Relaxed structures from a DFT study of a Si vacancy near the interface of Si4O5N2 on Si(001)

They can include metastable forms and reference structures, such as a clean host or a free molecule. Learned potentials proposed many of the starting structures, and made any amorphous part.

A periodic cell (H6N22O54Si153, charge -1, net moment 1 μB), relaxed in r2SCAN:
235
Lattice="11.5491 0 0 0 11.5491 0 -0.5436 -0.5228 28.8671" pbc="T T T"
O 10.688 7.068 0.295
O 0.414 11.177 0.31
O 3.311 11.288 0.336
O 9.441 2.54 0.516
O 5.096 6.059 0.568
Si 4.521 7.566 0.649
Si 10.314 11.1 0.557
Si 4.956 11.269 0.628
Si 5.291 3.384 0.742
Si 2.173 3.593 0.671
O 9.191 5.082 0.778
Si 2.234 7.62 1.029
Si 9.178 6.762 1.131
Si 1.853 11.306 1.133
Si 9.594 1.52 1.799
O 5.491 8.091 1.85
Si 9.553 9.186 1.935
Si 5.54 1.532 2.048
Si 5.574 5.32 2.007
Si 1.865 5.557 2.05
Si 1.857 1.819 2.198
Si 5.564 9.682 2.294
Si 1.839 9.422 2.443
Si 7.657 5.876 3.1
Si 7.63 1.755 3.217
Si 11.377 1.858 3.376
Si -0.054 5.639 3.427
Si 7.672 9.67 3.359
Si 3.746 5.606 3.498
Si 11.321 9.432 3.505
Si 3.747 1.76 3.561
Si 3.733 9.592 3.76
Si 7.65 3.84 4.496
Si 7.529 7.652 4.673
Si 7.609 -0.027 4.772
Si 11.409 3.744 4.789
Si 11.404 7.523 4.838
Si 11.377 11.451 4.751
Si 3.758 3.717 4.868
Si 3.75 7.54 4.887
Si 3.686 -0.046 5.022
Si 5.773 3.761 6.067
Si 9.451 3.755 6.089
Si 9.43 7.569 6.119
Si 1.698 -0.083 6.213
Si 5.702 -0.082 6.193
Si 9.496 -0.071 6.162
Si 1.789 3.718 6.181
Si 1.786 7.563 6.197
Si 5.697 7.59 6.178
Si 9.482 1.845 7.516
Si 5.701 1.852 7.503
Si 5.695 5.648 7.512
Si 9.451 5.659 7.508
Si 1.755 9.518 7.521
Si 5.656 9.524 7.532
Si 9.475 9.515 7.489
Si 1.758 1.819 7.569
Si 1.784 5.644 7.558
Si -0.155 1.82 8.916
Si 3.739 1.807 8.852
Si 7.574 1.801 8.906
Si -0.164 5.657 8.899
Si 3.742 5.65 8.886
Si 7.569 5.652 8.925
Si -0.157 9.523 8.88
Si 3.692 9.534 8.856
Si 7.572 9.524 8.894
Si 3.705 -0.115 10.245
Si 3.718 3.702 10.238
Si -0.144 7.617 10.246
Si 3.694 7.621 10.228
Si -0.146 -0.12 10.282
Si 7.555 -0.12 10.294
Si -0.148 3.724 10.273
Si 7.552 3.709 10.261
Si 7.56 7.608 10.258
Si 5.597 -0.128 11.644
Si 1.799 3.682 11.615
Si 5.625 3.706 11.617
Si 9.465 3.668 11.605
Si 1.776 7.584 11.632
Si 9.492 7.631 11.609
Si 5.611 7.68 11.594
Si 1.799 -0.132 11.654
Si 9.486 -0.123 11.663
Si 9.505 5.639 12.83
Si 5.56 5.716 12.84
Si 1.778 5.611 12.947
Si 1.768 1.78 13.046
Si 5.586 1.781 13.012
Si 9.465 1.784 13.047
Si 1.826 9.493 13.056
Si 5.638 9.547 13.095
Si 9.473 9.521 13.059
Si 7.54 5.79 14.036
Si -0.192 5.461 14.243
Si 3.711 5.69 14.304
Si -0.163 1.728 14.434
Si 7.502 1.74 14.38
Si 3.691 1.83 14.433
Si -0.131 9.444 14.392
Si 3.731 9.478 14.514
Si 7.579 9.639 14.506
Si 7.346 3.874 15.285
Si -0.11 7.383 15.531
Si 7.55 7.561 15.588
Si 3.623 3.823 15.748
Si -0.18 -0.214 15.815
Si 3.74 -0.088 15.816
Si -0.25 3.63 15.831
Si 3.746 7.491 15.87
Si 7.629 -0.004 16.062
Si 9.076 3.863 16.755
Si 5.637 4.456 16.798
Si 9.501 7.086 16.785
Si 5.795 6.811 16.943
Si 1.697 6.888 16.934
Si 1.752 0.178 17.036
H 1.745 1.676 17.068
Si 1.712 4.378 17.075
Si 5.58 -0.038 17.316
N 9.298 5.43 17.426
Si 9.682 -0.032 17.498
O 8.308 2.764 17.788
O 1.375 7.832 18.25
O 5.36 10.113 18.216
O 6.049 3.958 18.348
N 5.646 1.347 18.438
N 9.771 7.631 18.428
O 6.294 6.98 18.505
O 9.479 10.229 18.471
O 10.224 1.11 18.582
Si 6.904 2.6 18.614
O 1.973 3.712 18.566
Si 9.694 6.006 18.967
Si 1.835 -0.063 19.375
Si 9.383 8.932 19.434
O 11.118 5.441 19.497
N 3.554 -0.109 19.618
O 3.414 8.66 19.58
Si 4.425 9.936 19.561
Si 1.805 8.363 19.709
Si 4.531 1.318 19.799
Si 7.131 7.062 19.895
N 1.034 1.479 19.972
Si 1.908 3.034 20.045
N 7.794 8.665 20.026
Si 10.859 1.305 20.085
O 7.401 2.311 20.119
N 8.475 5.922 20.142
N 1.183 9.979 20.074
N 3.467 2.511 20.585
O 1.344 7.096 20.706
O 7.557 -0.306 20.823
O 10.367 9.006 20.775
O 5.409 9.704 20.822
Si 0.425 5.697 20.86
H 6.123 6.837 20.931
O 10.615 -0.028 20.959
O 10.144 2.472 20.965
O 1.306 4.285 20.994
Si 7.013 9.739 21.089
Si 7.035 1.179 21.247
Si -0.102 10.162 21.212
N 5.355 1.149 21.351
Si 8.989 5.643 21.759
H 2.893 0.476 22.082
Si 3.858 1.58 22.082
N 10.725 5.865 22.073
O 8.606 4.145 22.237
Si 9.229 2.659 22.32
O 7.962 1.647 22.483
O 8.057 6.693 22.569
O 7.309 9.266 22.622
O 0.533 10.282 22.706
Si 7.194 7.814 23.347
O 5.596 7.459 23.366
O 10.103 2.429 23.649
O 3.902 2.007 23.652
Si 10.909 6.104 23.784
H 1.117 4.568 23.851
O 10.775 7.668 24.207
Si 0.963 10.824 24.206
H 7.041 4.376 24.283
O 2.469 -0.115 24.393
N 0.787 5.371 24.369
O 3.153 8.075 24.362
O 9.566 5.486 24.474
O -0.006 0.497 24.605
Si 4.649 7.517 24.683
Si 3.543 0.997 24.925
Si 10.463 1.619 25.007
N 7.787 7.726 24.951
N 7.042 4.944 25.118
N 0.816 9.443 25.203
O 4.52 6.01 25.309
Si 8.318 6.061 25.345
O 4.891 0.24 25.406
Si 10.854 8.697 25.469
O 9.746 9.866 25.469
Si 2.131 8.444 25.591
O 9.209 0.876 25.722
N 5.329 8.608 25.825
O 11.057 2.705 26.034
Si 1.233 5.479 26.039
O 2.987 1.918 26.131
Si 5.651 5.123 26.093
Si 7.012 8.793 26.086
N 7.247 10.513 26.061
O 1.704 7.022 26.243
Si 8.877 10.949 26.326
O 2.396 4.427 26.443
Si 5.911 -0.089 26.651
N 5.071 3.636 26.707
O 2.902 9.33 26.688
O 10.769 7.898 26.878
Si 3.389 3.26 26.998
N 8.759 6.101 26.982
N -0.143 5.216 27.055
Si 4.413 9.109 27.178
O 6.483 1.29 27.263
Si 10.868 3.584 27.404
O 6.186 6 27.352
Si 10.33 6.465 27.55
O 7.38 8.321 27.607
Si 6.281 2.843 27.797
N 5.062 10.548 27.867
O 9.212 10.841 27.905
Si 7.491 6.726 28.01
O 4.38 7.908 28.232
O 0.416 2.945 28.443
Si 8.677 3.395 28.516
H 1.057 7.34 28.587
N 3.184 2.988 28.705

A periodic cell (H6N22O54Si153, charge -1, net moment 1 μB), relaxed in r2SCAN:
235
Lattice="11.5491 0 0 0 11.5491 0 -0.5436 -0.5228 28.8671" pbc="T T T"
O 0.44 11.292 0.27
O 3.316 11.321 0.331
O 10.723 7.068 0.351
O 5.038 6.022 0.546
Si 10.351 11.322 0.522
Si 4.954 11.248 0.638
Si 2.17 3.592 0.676
Si 4.492 7.536 0.654
Si 5.233 3.32 0.754
O 9.614 2.924 0.921
Si 2.215 7.612 1.027
Si 1.864 11.349 1.128
Si 9.403 6.218 1.204
O 5.486 8.053 1.84
Si 9.653 1.629 1.915
Si 9.603 9.519 1.943
Si 5.5 5.271 1.98
Si 1.816 5.554 2.04
Si 5.537 1.49 2.077
Si 1.861 1.833 2.229
Si 5.55 9.647 2.276
Si 1.835 9.441 2.408
Si 7.613 5.735 2.996
Si 11.251 5.699 3.115
Si 7.623 1.716 3.242
Si 7.659 9.645 3.331
Si 11.418 1.846 3.47
Si 3.694 5.582 3.477
Si 11.348 9.471 3.515
Si 3.748 1.746 3.585
Si 3.721 9.579 3.744
Si 7.607 3.791 4.506
Si 7.557 7.573 4.568
Si 11.342 3.854 4.683
Si 11.38 7.474 4.728
Si 7.603 -0.07 4.779
Si 11.399 11.448 4.81
Si 3.73 3.712 4.869
Si 3.736 7.518 4.857
Si 3.681 -0.071 5.026
Si 5.739 3.743 6.071
Si 1.723 3.752 6.118
Si 9.436 3.75 6.059
Si 1.749 7.543 6.134
Si 9.435 7.542 6.057
Si 5.713 7.559 6.106
Si 1.713 -0.097 6.246
Si 5.695 -0.106 6.195
Si 9.488 -0.093 6.17
Si 1.727 1.849 7.534
Si 5.684 1.836 7.498
Si 9.47 1.842 7.499
Si 1.768 5.647 7.531
Si 5.691 5.644 7.489
Si 9.44 5.651 7.48
Si 1.742 9.478 7.502
Si 5.66 9.482 7.5
Si 9.465 9.478 7.463
Si 3.711 1.813 8.829
Si 3.687 9.5 8.827
Si 7.563 1.797 8.894
Si 11.379 1.813 8.902
Si 3.731 5.65 8.86
Si 7.563 5.649 8.906
Si 11.373 5.65 8.878
Si 7.567 9.501 8.876
Si 11.38 9.498 8.862
Si 3.688 -0.128 10.208
Si 3.71 3.703 10.221
Si 7.544 3.707 10.248
Si -0.154 7.601 10.238
Si 3.688 7.607 10.219
Si -0.157 -0.135 10.261
Si 7.547 -0.132 10.273
Si -0.159 3.718 10.259
Si 7.553 7.596 10.252
Si 1.79 -0.146 11.634
Si 5.582 -0.134 11.619
Si 9.477 -0.133 11.648
Si 1.791 3.678 11.603
Si 5.616 3.704 11.604
Si 9.458 3.664 11.596
Si 1.769 7.573 11.623
Si 9.484 7.621 11.604
Si 5.604 7.67 11.586
Si 9.499 5.632 12.829
Si 5.553 5.71 12.836
Si 1.771 5.604 12.943
Si 1.763 1.771 13.031
Si 5.577 1.774 12.996
Si 9.459 1.776 13.036
Si 1.819 9.484 13.046
Si 5.628 9.544 13.08
Si 9.466 9.514 13.051
Si 7.533 5.784 14.034
Si -0.197 5.458 14.243
Si 3.706 5.684 14.302
Si -0.168 1.722 14.426
Si 7.494 1.736 14.37
Si 3.685 1.822 14.425
Si -0.137 9.437 14.385
Si 3.725 9.473 14.507
Si 7.569 9.635 14.497
Si 7.344 3.87 15.284
Si -0.115 7.38 15.534
Si 7.543 7.557 15.587
Si 3.621 3.818 15.746
Si -0.181 -0.221 15.81
Si 3.736 -0.094 15.814
Si -0.252 3.626 15.829
Si 3.743 7.487 15.869
Si 7.622 -0.008 16.055
Si 9.076 3.864 16.756
Si 5.636 4.452 16.8
Si 9.494 7.086 16.79
Si 1.694 6.892 16.94
Si 1.749 0.17 17.038
Si 5.793 6.808 16.951
H 1.741 1.669 17.067
Si 1.711 4.377 17.076
Si 5.577 -0.044 17.319
N 9.295 5.429 17.434
Si 9.678 -0.035 17.491
O 8.308 2.761 17.784
O 5.362 10.113 18.231
O 6.051 3.953 18.35
O 1.378 7.837 18.258
N 5.644 1.346 18.436
N 9.758 7.637 18.432
O 6.295 6.98 18.513
O 9.461 10.235 18.473
O 10.232 1.113 18.562
Si 6.905 2.594 18.613
O 1.974 3.715 18.568
Si 9.688 6.011 18.976
Si 1.836 -0.061 19.383
Si 9.37 8.939 19.44
O 11.115 5.455 19.509
N 3.555 -0.106 19.626
O 3.414 8.666 19.593
Si 4.429 9.939 19.577
Si 1.804 8.368 19.72
Si 4.533 1.322 19.802
Si 7.126 7.064 19.909
N 1.035 1.484 19.97
Si 1.91 3.039 20.049
N 7.788 8.666 20.047
Si 10.859 1.315 20.068
O 7.41 2.297 20.113
N 1.182 9.985 20.092
N 8.474 5.93 20.156
N 3.47 2.515 20.59
O 1.344 7.101 20.716
O 10.359 9.018 20.777
O 5.409 9.706 20.844
O 7.56 -0.314 20.855
O 10.602 -0.016 20.939
O 10.144 2.488 20.941
Si 0.426 5.703 20.872
H 6.121 6.833 20.946
O 1.307 4.29 20.997
Si 7.013 9.732 21.123
Si -0.116 10.178 21.216
Si 7.044 1.178 21.254
N 5.362 1.155 21.351
Si 8.995 5.655 21.773
H 2.896 0.481 22.082
Si 3.866 1.58 22.087
N 10.73 5.875 22.089
O 8.613 4.153 22.239
Si 9.242 2.671 22.306
O 7.977 1.659 22.481
O 8.082 6.708 22.596
O 7.315 9.261 22.657
O 0.487 10.323 22.721
O 5.63 7.441 23.413
Si 7.223 7.814 23.401
O 10.145 2.438 23.619
O 3.925 1.989 23.661
Si 10.91 6.103 23.803
H 1.122 4.574 23.862
Si 0.943 10.847 24.221
H 7.061 4.359 24.335
O 10.773 7.661 24.252
O 2.461 -0.118 24.373
N 0.798 5.383 24.375
O 3.196 8.083 24.373
O 9.577 5.468 24.497
O 0.004 0.529 24.675
Si 4.679 7.501 24.724
Si 3.544 0.973 24.924
Si 10.434 1.645 25.004
N 7.819 7.707 25.01
N 7.052 4.943 25.158
N 0.824 9.449 25.199
O 4.876 0.186 25.412
O 4.534 6.003 25.361
Si 8.343 6.037 25.395
Si 10.868 8.703 25.5
O 9.764 9.875 25.508
O 9.142 0.874 25.612
Si 2.153 8.465 25.58
N 5.361 8.572 25.882
Si 1.258 5.503 26.037
O 2.975 1.892 26.125
O 10.932 2.744 26.069
Si 5.669 5.115 26.145
N 7.253 10.46 26.12
O 1.731 7.043 26.236
Si 7.044 8.73 26.188
Si 8.866 10.977 26.301
O 2.391 4.418 26.424
Si 5.895 -0.146 26.658
N 5.028 3.621 26.7
O 2.918 9.356 26.677
O 10.796 7.927 26.926
Si 3.353 3.241 26.989
N 8.82 6.079 27.028
N -0.085 5.25 27.084
Si 4.41 9.082 27.199
O 6.428 1.25 27.261
Si 10.914 3.633 27.447
O 6.225 5.979 27.404
Si 10.377 6.488 27.596
O 7.428 8.239 27.708
Si 6.108 2.761 27.789
O 7.553 3.465 27.925
N 5.068 10.509 27.893
O 9.228 11.023 27.882
Si 7.561 6.619 28.119
O 4.33 7.874 28.232
O 0.48 2.9 28.391
H 1.076 7.349 28.57
N 3.157 2.948 28.698
Si 8.933 3.686 28.794

A periodic cell (H6N22O54Si153, charge -1, net moment 1 μB), relaxed in r2SCAN:
235
Lattice="11.5491 0 0 0 11.5491 0 -0.5436 -0.5228 28.8671" pbc="T T T"
O 3.306 11.406 0.327
O 0.416 11.473 0.308
Si 9.294 3.966 0.399
O 10.795 6.891 0.354
Si 10.326 0.017 0.541
O 5.053 6.034 0.574
Si 4.94 11.273 0.647
Si 2.184 3.604 0.688
Si 4.511 7.548 0.682
Si 5.169 3.285 0.815
Si 2.224 7.645 1.019
Si 1.857 11.438 1.137
Si 9.479 6.146 1.296
Si 9.572 1.963 1.809
O 5.468 8.072 1.896
Si 9.593 9.731 1.941
Si 5.501 5.266 1.999
Si 1.799 5.59 2.029
Si 5.501 1.482 2.146
Si 1.852 1.895 2.276
Si 5.523 9.68 2.287
Si 1.818 9.497 2.373
Si 7.606 5.759 3.035
Si 11.254 5.759 3.146
Si 7.609 1.813 3.238
Si 7.641 9.711 3.324
Si 11.348 1.971 3.41
Si 3.678 5.607 3.476
Si 11.337 9.552 3.495
Si 3.721 1.781 3.646
Si 3.685 9.628 3.742
Si 7.572 3.846 4.548
Si 7.538 7.629 4.566
Si 11.323 3.916 4.707
Si 11.359 7.558 4.725
Si 7.593 0.001 4.764
Si 11.362 -0.001 4.765
Si 3.711 7.559 4.846
Si 3.711 3.761 4.899
Si 3.648 -0.043 5.057
Si 1.703 3.801 6.138
Si 5.714 3.79 6.104
Si 9.415 3.797 6.078
Si 1.729 7.595 6.13
Si 5.69 7.611 6.099
Si 9.414 7.594 6.057
Si 5.683 -0.056 6.191
Si 1.663 -0.037 6.239
Si 9.473 -0.043 6.16
Si 1.707 1.893 7.545
Si 5.664 1.874 7.511
Si 9.456 1.881 7.505
Si 1.747 5.702 7.536
Si 5.673 5.701 7.497
Si 9.425 5.703 7.486
Si 1.71 9.532 7.495
Si 5.646 9.53 7.495
Si 9.45 9.528 7.46
Si 3.693 1.849 8.838
Si 3.667 9.548 8.817
Si 7.549 1.831 8.898
Si 11.362 1.849 8.912
Si 3.713 5.696 8.863
Si 7.548 5.693 8.91
Si 11.356 5.691 8.886
Si 7.553 9.541 8.874
Si 11.36 9.535 8.867
Si 3.674 -0.094 10.212
Si 3.696 3.743 10.221
Si 7.533 3.744 10.246
Si -0.168 7.638 10.245
Si 3.673 7.653 10.216
Si -0.17 -0.102 10.268
Si 7.536 -0.099 10.276
Si -0.172 3.755 10.264
Si 7.544 7.636 10.254
Si 1.779 -0.119 11.639
Si 5.572 -0.107 11.62
Si 1.781 3.708 11.605
Si 5.607 3.735 11.601
Si 9.444 3.695 11.599
Si 1.759 7.605 11.625
Si 5.592 7.704 11.584
Si 9.472 7.651 11.611
Si 9.465 -0.106 11.653
Si 5.547 5.739 12.833
Si 9.489 5.659 12.834
Si 1.765 5.632 12.945
Si 1.758 1.797 13.034
Si 5.572 1.802 12.993
Si 9.451 1.803 13.038
Si 1.813 9.51 13.05
Si 9.458 9.54 13.056
Si 5.622 9.571 13.082
Si 7.523 5.807 14.039
Si -0.203 5.476 14.242
Si 3.704 5.705 14.3
Si -0.174 1.74 14.427
Si 3.685 1.842 14.424
Si 7.487 1.756 14.371
Si -0.142 9.455 14.387
Si 3.721 9.492 14.508
Si 7.562 9.654 14.502
Si 7.341 3.888 15.287
Si -0.118 7.396 15.534
Si 7.54 7.576 15.595
Si 3.624 3.836 15.744
Si -0.182 -0.207 15.811
Si 3.741 -0.076 15.812
Si -0.253 3.64 15.829
Si 3.747 7.502 15.869
Si 7.621 0.009 16.055
Si 9.075 3.873 16.758
Si 5.637 4.466 16.807
Si 9.494 7.096 16.791
Si 1.698 6.895 16.928
Si 1.754 0.191 17.029
Si 5.794 6.822 16.962
H 1.739 1.689 17.058
Si 1.716 4.384 17.075
Si 5.58 -0.032 17.322
N 9.295 5.439 17.433
Si 9.678 -0.035 17.492
O 8.312 2.768 17.788
O 1.389 7.836 18.247
O 5.375 10.121 18.231
N 5.647 1.354 18.441
O 6.054 3.961 18.354
N 9.763 7.641 18.433
O 6.298 6.989 18.524
O 9.449 10.233 18.47
O 10.239 1.094 18.577
Si 6.908 2.6 18.617
O 1.989 3.721 18.566
Si 9.696 6.016 18.975
Si 1.851 -0.057 19.367
Si 9.375 8.94 19.442
O 11.124 5.459 19.503
N 3.566 -0.107 19.627
O 3.433 8.663 19.584
Si 4.444 9.94 19.578
Si 1.822 8.367 19.704
Si 4.539 1.324 19.81
Si 7.135 7.064 19.918
N 1.05 1.485 19.961
Si 1.921 3.041 20.047
Si 10.877 1.302 20.075
O 7.409 2.295 20.118
N 7.798 8.665 20.061
N 1.195 9.983 20.055
N 8.484 5.931 20.158
N 3.477 2.515 20.6
O 1.36 7.104 20.704
O 10.375 9.017 20.767
O 5.419 9.704 20.849
O 7.569 -0.317 20.873
O 10.141 2.482 20.914
Si 0.439 5.708 20.864
O 10.656 -0.017 20.982
O 1.316 4.293 20.993
H 6.133 6.829 20.959
Si 7.022 9.727 21.14
Si -0.078 10.155 21.206
Si 7.046 1.176 21.261
N 5.365 1.149 21.36
Si 9.013 5.656 21.771
H 2.888 0.482 22.086
Si 3.868 1.573 22.098
N 10.746 5.88 22.084
O 8.633 4.153 22.234
Si 9.253 2.667 22.285
O 7.982 1.665 22.483
O 8.108 6.704 22.606
O 7.325 9.251 22.674
O 0.583 10.207 22.693
O 5.666 7.414 23.446
Si 7.253 7.803 23.423
O 10.185 2.418 23.569
O 3.934 1.962 23.679
H 1.168 4.606 23.811
Si 10.932 6.104 23.798
Si 1.01 10.758 24.19
N 0.843 5.403 24.343
O 10.778 7.656 24.259
O 2.515 -0.175 24.394
H 7.08 4.321 24.375
O 3.252 8.058 24.412
O 0.027 0.43 24.535
O 9.612 5.447 24.5
Si 4.733 7.478 24.77
Si 3.583 0.936 24.944
Si 10.525 1.585 24.913
N 7.855 7.684 25.03
N 7.093 4.895 25.205
N 0.869 9.396 25.216
O 4.935 0.175 25.421
O 4.59 5.982 25.413
Si 8.379 6.006 25.412
Si 10.909 8.655 25.541
O 9.232 0.859 25.573
Si 2.204 8.428 25.614
O 9.819 9.838 25.602
O -0.343 2.652 25.909
N 5.415 8.562 25.918
Si 1.316 5.475 26.003
N 7.304 10.448 26.147
O 3.026 1.84 26.166
Si 5.714 5.081 26.2
Si 7.102 8.709 26.224
O 1.797 6.998 26.264
Si 8.914 10.991 26.31
O 2.436 4.368 26.368
Si 5.946 -0.149 26.678
O 2.958 9.324 26.715
N 5.055 3.596 26.762
O 10.863 7.82 26.936
Si 3.374 3.212 27.01
N -0.023 5.155 27.041
N 8.86 6.037 27.035
Si 4.46 9.079 27.228
O 6.491 1.253 27.278
Si -0.398 3.487 27.293
O 6.277 5.945 27.452
Si 10.425 6.369 27.595
O 7.49 8.198 27.739
O 9.229 -0.418 27.888
Si 6.032 2.692 27.905
N 5.092 10.525 27.914
O 9.736 3.268 27.982
Si 7.632 6.567 28.145
O 0.64 2.796 28.306
O 4.399 7.878 28.272
O 7.338 3.445 28.443
H 1.091 7.36 28.558
N 3.154 2.973 28.726

A periodic cell (H6N22O54Si153, charge -1, net moment 1 μB), relaxed in r2SCAN:
235
Lattice="11.5491 0 0 0 11.5491 0 -0.5436 -0.5228 28.8671" pbc="T T T"
O 6.692 3.593 0.034
O 10.829 7.469 0.089
O 3.296 11.331 0.322
O 0.375 11.405 0.307
Si 10.275 11.515 0.505
O 5.208 6.022 0.644
Si 4.941 11.27 0.613
Si 2.294 3.584 0.68
Si 4.583 7.512 0.668
Si 5.291 3.415 0.893
Si 9.444 7.216 1.008
Si 2.289 7.563 1.026
Si 1.834 11.371 1.118
Si 9.75 4.891 1.594
O 5.563 8.095 1.828
Si 9.609 2.028 1.891
Si 9.517 9.489 1.941
Si 5.557 1.486 2.081
Si 5.542 5.303 2.149
Si 1.909 5.507 2.075
Si 1.876 1.835 2.243
Si 5.547 9.681 2.283
Si 1.812 9.42 2.355
Si 7.689 5.445 3.174
Si 7.642 1.695 3.267
Si 11.409 5.411 3.273
Si 11.39 1.798 3.445
Si 7.634 9.604 3.395
Si 11.325 9.395 3.48
Si 3.763 1.736 3.594
Si 3.722 5.602 3.569
Si 3.69 9.574 3.718
Si 7.596 7.479 4.575
Si 7.547 3.641 4.691
Si 11.357 7.389 4.703
Si 11.437 3.667 4.848
Si 7.618 11.449 4.806
Si 11.401 11.381 4.778
Si 3.755 3.682 4.915
Si 3.729 7.542 4.896
Si 3.686 -0.091 5.028
Si 9.457 3.675 6.136
Si 1.73 7.494 6.14
Si 5.729 7.506 6.115
Si 9.446 7.489 6.083
Si 1.792 3.667 6.229
Si 5.707 3.664 6.197
Si 1.709 11.407 6.238
Si 5.699 11.402 6.208
Si 9.511 11.412 6.183
Si 5.683 5.612 7.534
Si 9.453 5.605 7.517
Si 1.734 9.438 7.505
Si 5.677 9.436 7.507
Si 9.482 9.438 7.479
Si 1.757 1.759 7.598
Si 5.668 1.752 7.575
Si 9.491 1.774 7.553
Si 1.778 5.613 7.565
Si 3.691 9.454 8.829
Si 3.717 1.738 8.904
Si 7.573 1.746 8.933
Si -0.152 1.767 8.947
Si -0.166 5.62 8.912
Si 3.732 5.626 8.903
Si 7.568 5.62 8.935
Si -0.16 9.47 8.885
Si 7.579 9.469 8.891
Si 3.712 3.666 10.247
Si 3.69 7.585 10.249
Si -0.146 -0.174 10.299
Si 7.558 -0.175 10.307
Si -0.147 3.687 10.284
Si 7.55 3.673 10.268
Si -0.144 7.578 10.263
Si 7.562 7.572 10.274
Si 3.694 11.354 10.252
Si 5.591 -0.17 11.649
Si 9.465 3.642 11.614
Si 1.798 3.657 11.627
Si 5.621 3.681 11.624
Si 9.493 7.606 11.626
Si 5.611 7.657 11.608
Si 1.797 -0.181 11.67
Si 9.486 -0.159 11.677
Si 1.774 7.559 11.652
Si 9.507 5.614 12.842
Si 5.557 5.693 12.849
Si 1.771 1.751 13.049
Si 5.58 1.751 13.014
Si 1.778 5.586 12.96
Si 9.466 1.759 13.055
Si 1.823 9.466 13.083
Si 5.637 9.525 13.112
Si 9.474 9.497 13.079
Si 7.538 5.776 14.04
Si -0.189 5.45 14.256
Si 3.71 5.679 14.315
Si -0.158 1.718 14.442
Si 7.499 1.726 14.383
Si 3.688 1.815 14.443
Si -0.132 9.435 14.415
Si 3.732 9.469 14.534
Si 7.577 9.634 14.519
Si 7.344 3.863 15.289
Si -0.107 7.376 15.543
Si 7.545 7.554 15.586
Si -0.171 -0.215 15.832
Si 3.741 -0.093 15.837
Si -0.246 3.625 15.842
Si 3.622 3.815 15.758
Si 3.741 7.483 15.883
Si 7.634 -0.003 16.075
Si 9.079 3.871 16.755
Si 5.637 4.451 16.805
Si 9.497 7.097 16.782
Si 5.792 6.807 16.942
Si 1.692 6.905 16.963
Si 1.755 0.166 17.068
H 1.749 1.665 17.096
Si 1.714 4.384 17.087
Si 5.587 -0.028 17.331
N 9.293 5.441 17.42
Si 9.694 0 17.508
O 8.309 2.778 17.791
O 5.355 10.125 18.23
O 1.371 7.879 18.263
O 6.05 3.966 18.359
N 9.772 7.649 18.426
N 5.662 1.356 18.457
O 6.291 6.993 18.5
O 9.504 10.259 18.481
O 10.233 1.172 18.57
Si 6.914 2.614 18.628
O 1.983 3.71 18.571
Si 9.695 6.02 18.957
Si 1.838 -0.045 19.417
Si 9.39 8.955 19.434
O 11.128 5.452 19.467
N 3.561 -0.083 19.643
O 3.404 8.69 19.603
Si 4.424 9.958 19.576
Si 1.795 8.394 19.735
Si 4.549 1.338 19.819
Si 7.133 7.085 19.885
N 1.037 1.498 19.998
N 7.794 8.69 20.011
Si 10.856 1.354 20.083
O 7.43 2.341 20.13
Si 1.922 3.048 20.056
N 8.473 5.936 20.128
N 1.183 10.008 20.149
N 3.483 2.535 20.597
O 1.344 7.107 20.706
O 7.565 -0.274 20.816
Si 0.429 5.706 20.834
O 10.358 9.035 20.79
O 5.416 9.731 20.831
O 10.549 -0.002 20.886
H 6.125 6.862 20.921
O 10.189 2.511 21.022
O 1.317 4.305 20.989
Si 7.022 9.772 21.076
Si -0.149 10.226 21.235
Si 7.07 1.213 21.263
N 5.387 1.196 21.37
Si 8.985 5.663 21.743
N 10.724 5.869 22.031
H 2.944 0.5 22.102
Si 3.887 1.621 22.099
O 8.597 4.174 22.248
Si 9.263 2.707 22.374
O 8.016 1.663 22.497
O 8.05 6.723 22.54
O 7.331 9.304 22.606
O 0.38 10.507 22.755
O 5.586 7.522 23.329
Si 7.191 7.851 23.315
O 3.912 2.068 23.665
O 10.114 2.561 23.743
Si 10.93 6.179 23.719
H 1.109 4.626 23.817
O 10.801 7.781 24.002
H 7.012 4.466 24.176
N 0.786 5.426 24.346
O 3.137 8.166 24.309
Si 0.87 10.998 24.257
O 2.389 0.01 24.351
O 9.595 5.584 24.436
Si 4.62 7.577 24.632
O -0.028 0.679 24.838
Si 3.505 1.047 24.915
N 7.785 7.758 24.915
N 7.02 5.012 25.025
Si 10.341 1.762 25.15
N 0.798 9.544 25.155
O 4.489 6.068 25.253
Si 8.318 6.097 25.292
Si 10.83 8.788 25.288
O 4.8 0.183 25.36
O 9.718 9.951 25.368
Si 2.107 8.526 25.54
O 9.031 0.916 25.579
N 5.303 8.61 25.816
Si 5.628 5.177 26.01
Si 1.254 5.533 26.015
N 7.205 10.493 26.017
O 2.958 1.936 26.147
Si 6.988 8.785 26.058
O 1.708 7.085 26.172
Si 8.816 11.004 26.238
O 10.605 2.803 26.363
O 2.403 4.473 26.446
N 5.016 3.659 26.523
Si 5.841 -0.151 26.583
O 10.765 7.918 26.628
O 2.886 9.355 26.676
N 8.782 6.114 26.918
Si 3.386 3.286 26.983
O 6.391 1.255 27.125
N -0.086 5.284 27.071
Si 4.385 9.072 27.181
Si 6.376 2.866 27.31
O 6.206 5.978 27.313
Si 10.36 6.552 27.393
O 7.366 8.309 27.569
Si 10.958 3.735 27.676
O 9.203 11.016 27.818
N 5.046 10.514 27.856
Si 7.528 6.708 27.954
O 4.345 7.846 28.209
O 0.673 2.946 28.325
H 1.205 7.228 28.537
N 3.309 2.993 28.709
O 9.85 3.97 28.856
